Relaxed surfaces of KCu4As2 (R-3m)

Miller indices refer to the conventional cell with roughly a = 4.1 Å, c = 25.9 Å. A slab's termination, or an adsorbate's site, needn't be the most stable one. Unless it was free, the lattice is the bulk crystal's, which may come from another functional.

A (0001) slab with H added as an adsorbate (As6Cu12HK3), relaxed in RPBE with the first 12 atoms held:
22
Lattice="0 7.2511 0 -6.2797 3.6256 0 0 0 21.976" pbc="T T F"
As 0 0 6.533
As -2.093 3.626 6.533
As -4.186 7.251 6.533
Cu -2.093 1.209 7.126
Cu -4.186 4.834 7.126
Cu 0 4.834 7.126
Cu -4.186 2.417 7.885
Cu 0 2.417 7.885
Cu -2.093 6.043 7.885
Cu 0 0 9.042
Cu -2.093 3.626 9.042
Cu -4.186 7.251 9.042
Cu -2.093 1.209 9.914
Cu -4.186 4.834 9.87
Cu 0 4.834 9.914
As -0.017 2.427 10.485
As -2.076 6.053 10.485
As -4.186 9.648 10.485
K -6.138 3.707 12.806
K -2.235 3.707 12.806
K -4.186 7.088 12.806
H -4.186 4.834 14.215

A (0001) slab with H added as an adsorbate (As6Cu12HK3), relaxed in RPBE with the first 12 atoms held:
22
Lattice="0 7.2511 0 -6.2797 3.6256 0 0 0 21.976" pbc="T T F"
As 0 0 6.533
As -2.093 3.626 6.533
As -4.186 7.251 6.533
Cu -2.093 1.209 7.126
Cu -4.186 4.834 7.126
Cu 0 4.834 7.126
Cu -4.186 2.417 7.885
Cu 0 2.417 7.885
Cu -2.093 6.043 7.885
Cu 0 0 9.042
Cu -2.093 3.626 9.042
Cu -4.186 7.251 9.042
Cu -2.073 1.197 9.908
Cu -0.02 4.822 9.908
Cu -4.186 4.858 9.908
As -4.186 2.417 10.398
As 0 2.417 10.536
As -2.093 6.043 10.536
K -6.124 3.536 12.809
K -2.249 3.536 12.809
K -4.186 7.431 12.809
H -4.186 2.417 14.254

A (0001) slab with H added as an adsorbate (As6Cu12HK3), relaxed in RPBE with the first 9 atoms held:
22
Lattice="0 7.2511 0 -6.2797 3.6256 0 0 0 21.976" pbc="T T F"
K 0 0 6.778
K -2.093 3.626 6.778
K -4.186 7.251 6.778
As -4.186 2.417 9.025
As 0 2.417 9.025
As -2.093 6.043 9.025
Cu -2.093 1.209 9.562
Cu -4.186 4.834 9.562
Cu 0 4.834 9.562
Cu 0 0 10.046
Cu -2.093 3.626 10.53
Cu -4.186 7.251 10.53
Cu 0 2.351 11.618
Cu -4.244 2.45 11.618
Cu -2.036 6.076 11.618
Cu -2.162 1.248 12.371
Cu 0 4.754 12.371
Cu -4.117 4.874 12.371
As 0 0 12.741
As -2.093 3.626 13.007
As -4.186 7.251 13.007
H 0 0 14.275
